Relaxed crystal structures

YFe24Ni23 (Fmmm), relaxed in PBEsol:
{"group": "Fmmm", "cell": {"a": 9.967, "b": 14.963, "c": 14.244}, "sites": [["Y", "4a", 0, 0, 0], ["Ni", "4b", 0, 0, 0.5], ["Ni", "8g", 0.2608, 0, 0], ["Ni", "8h", 0, 0.1753, 0], ["Ni", "8h", 0, 0.3378, 0], ["Ni", "16o", 0.2483, 0.1649, 0], ["Ni", "8i", 0, 0, 0.2451], ["Ni", "8d", 0.25, 0, 0.25], ["Ni", "16m", 0, 0.1683, 0.25], ["Ni", "16k", 0.25, 0.1686, 0.25], ["Fe", "32p", 0.132, 0.0894, 0.1318], ["Fe", "32p", 0.3772, 0.0827, 0.1265], ["Fe", "32p", 0.1251, 0.2525, 0.1235]]}

ZrFe24Ni23 (Fmmm), relaxed in PBEsol:
{"group": "Fmmm", "cell": {"a": 9.931, "b": 14.909, "c": 14.229}, "sites": [["Zr", "4a", 0, 0, 0], ["Ni", "4b", 0, 0, 0.5], ["Ni", "8g", 0.2576, 0, 0], ["Ni", "8h", 0, 0.1729, 0], ["Ni", "8h", 0, 0.3368, 0], ["Ni", "16o", 0.2484, 0.1652, 0], ["Ni", "8i", 0, 0, 0.2473], ["Ni", "8d", 0.25, 0, 0.25], ["Ni", "16m", 0, 0.1679, 0.2501], ["Ni", "16k", 0.25, 0.168, 0.25], ["Fe", "32p", 0.1297, 0.0876, 0.1304], ["Fe", "32p", 0.3763, 0.0829, 0.1259], ["Fe", "32p", 0.125, 0.2517, 0.1239]]}
